Relaxed surfaces of K2SeO3 (P-3)

Miller indices refer to the conventional cell with roughly a = 6.1 Å, c = 7.0 Å. A slab's termination, or an adsorbate's site, needn't be the most stable one. Unless it was free, the lattice is the bulk crystal's, which may come from another functional.

A (0001) slab (16 K, 24 O and 8 Se atoms), relaxed in r2SCAN+rVV10:
48
Lattice="6.0941 0 0 0 10.5553 0 0 0 29.2684" pbc="T T F"
K 6.025 10.487 7.814
Se 3.017 8.742 8.812
Se 5.987 3.517 8.9
O 2.209 10.222 9.033
O 5.731 1.896 9.384
O 4.57 9.029 9.463
O 4.764 4.33 9.734
O 1.261 3.957 9.78
O 2.295 7.745 9.961
K 3.085 2.006 10.164
K 5.955 6.763 10.325
K 2.903 5.391 11.14
K 0.139 10.416 11.086
K 6.074 3.335 12.211
K 3.091 8.966 12.249
O 4.425 0.898 12.75
O 1.784 1.084 12.706
O 3.269 3.283 12.791
O 0.899 5.859 12.838
O 4.487 6.713 12.828
O 0.376 8.471 12.851
Se 3.144 1.744 13.481
Se 5.987 7.01 13.566
K 2.924 5.294 14.616
K 0.123 10.539 14.652
Se 3.154 8.823 15.702
Se 5.997 3.534 15.788
O 2.671 7.362 16.417
O 4.654 9.12 16.441
O 2.148 9.974 16.431
O 5.872 1.994 16.478
O 4.716 4.38 16.519
O 1.263 4.193 16.562
K 6.05 6.867 17.019
K 3.067 1.942 17.057
K 0.144 10.442 18.128
K 2.908 5.417 18.182
K 3.186 9.07 18.943
K 6.057 3.272 19.104
O 0.752 8.088 19.307
O 4.377 0.947 19.534
O 1.787 1.32 19.489
O 4.571 6.804 19.805
O 3.41 3.382 19.885
O 0.838 5.611 20.235
Se 3.155 1.761 20.368
Se 0.03 7.091 20.456
K 3.116 5.346 21.455

A (0001) slab (8 K, 12 O and 4 Se atoms), relaxed in r2SCAN+rVV10 with the first 10 atoms held:
24
Lattice="6.0941 0 0 -3.0471 5.2777 0 0 0 28.1863" pbc="T T F"
K 0 3.518 12.16
O 4.141 0.692 12.817
O 1.576 1.345 12.817
O 3.424 3.24 12.817
Se 3.047 1.759 13.552
K 0 0 14.634
Se 0 3.518 15.716
O -0.377 2.037 16.451
O 1.471 3.932 16.451
O -1.094 4.586 16.451
K 0 0 7.875
Se 0 3.518 8.787
O -0.385 2.03 9.506
O 1.481 3.93 9.506
O -1.097 4.596 9.506
K 3.047 1.759 10.384
K 0 0 11.312
K 3.047 1.759 17.211
K 0 0 18.256
K 0 3.518 19.187
O 4.042 0.614 19.608
O 1.558 1.47 19.608
O 3.541 3.193 19.608
Se 3.047 1.759 20.344

A (01-12) slab (16 K, 24 O and 8 Se atoms), relaxed in r2SCAN+rVV10 with the first 16 atoms held:
48
Lattice="6.0941 0 0 0 12.5855 0 0 0 27.5393" pbc="T T F"
O 1.576 10.468 11.686
O 4.141 11.016 12.042
O 5 5.996 12.623
O 1.471 6.544 12.979
O 0.377 0.719 13.529
K 3.047 8.725 13.61
Se 0 2.362 13.719
K 3.047 4.426 13.77
Se 0 6.491 13.82
K 0 10.719 13.77
K 3.047 0.128 13.929
O 5.717 8.133 14.011
O 4.623 2.309 14.561
O 1.094 2.857 14.917
O 1.953 10.422 15.497
O 4.518 10.97 15.853
Se 0.044 6.361 7.944
O 0.013 8.03 8.18
K 3.142 8.014 8.203
K 3.043 3.778 8.431
O 4.78 5.82 8.827
O 1.372 5.869 8.894
O 1.729 1.799 9.841
O 4.39 2.016 10.077
K 0.003 4.08 10.717
O 3.396 8.854 10.672
K 6.066 0.084 10.84
K 3.071 6.231 10.946
Se 3.045 10.518 10.851
Se 2.955 2.043 10.978
K 0.008 8.298 10.998
O 2.775 3.716 11.265
O 3.323 5.255 16.389
K 0.018 8.87 16.55
K 6.055 0.714 16.58
O 2.644 0.032 16.744
K 3.05 2.54 16.68
Se 3.154 6.9 16.748
Se 3.031 10.984 16.685
K 0.095 4.679 16.768
O 1.728 6.935 17.677
O 4.391 7.143 17.891
O 4.961 2.717 18.384
O 1.441 3.049 18.611
K 3.288 4.736 19.189
Se 0.056 2.967 19.567
K 0.126 7.024 19.626
O 5.892 4.605 19.987

A (01-11) slab (24 K, 36 O and 12 Se atoms), relaxed in r2SCAN+rVV10 with the first 26 atoms held:
72
Lattice="9.1716 0 0 4.0493 11.4959 0 0 0 28.105" pbc="T T F"
K 6.61 0.902 11.962
K 8.635 6.65 11.962
O 10.886 5.457 12.593
O 12.91 11.205 12.593
K 9.347 3.169 12.774
K 11.371 8.917 12.774
Se 3.241 5.32 13.319
Se 5.265 11.068 13.319
O 7.181 5.092 13.492
O 9.206 10.84 13.492
O 6.705 2.539 14.01
O 8.729 8.287 14.01
O 1.394 1.069 14.095
K 4.049 1.804 14.052
O 3.419 6.817 14.095
K 6.074 7.552 14.052
O 2.942 4.265 14.613
O 4.967 10.013 14.613
Se 6.883 4.037 14.786
Se 8.907 9.785 14.786
K 7.923 0.44 15.331
K 9.948 6.188 15.331
O 8.409 3.899 15.512
O 10.434 9.647 15.512
K 1.488 2.706 16.143
K 3.513 8.454 16.143
K 6.691 10.514 7.769
O 6.908 4 8.415
O 8.709 9.22 8.443
K 5.461 1.75 8.788
K 7.203 6.84 8.781
Se 10.301 9.237 9.038
Se 8.38 3.56 9.109
O 5.27 9.167 9.325
O 2.602 0.83 9.514
O 3.368 3.401 9.527
O 10.47 10.814 9.673
K 9.114 0.001 9.933
K 2.185 5.76 9.866
O 4.694 6.627 9.932
O 8.757 4.931 10.036
O 7.89 2.425 10.294
O 10.174 8.276 10.43
Se 2.812 2.182 10.538
Se 4.915 8.142 10.638
K 5.731 4.387 11.048
K 7.938 10.243 11.112
O 4.242 1.766 11.365
O 6.438 7.965 11.373
O 3.685 1.392 16.732
O 5.881 7.59 16.74
K 6.234 10.61 16.993
K 4.393 4.969 17.057
Se 5.208 1.214 17.467
Se 7.311 7.175 17.567
O 9.121 1.081 17.675
O 11.405 6.932 17.811
O 10.538 4.426 18.069
O 5.429 2.729 18.173
K 7.939 3.597 18.239
K 10.181 9.356 18.172
O 3.703 10.039 18.432
O 6.755 5.955 18.578
O 7.521 8.527 18.591
O 4.853 0.19 18.78
Se 10.914 5.796 18.996
Se 8.993 0.119 19.067
K 2.92 2.517 19.324
K 4.662 7.606 19.317
O 1.414 0.136 19.662
O 3.216 5.357 19.69
K 7.481 10.339 20.336
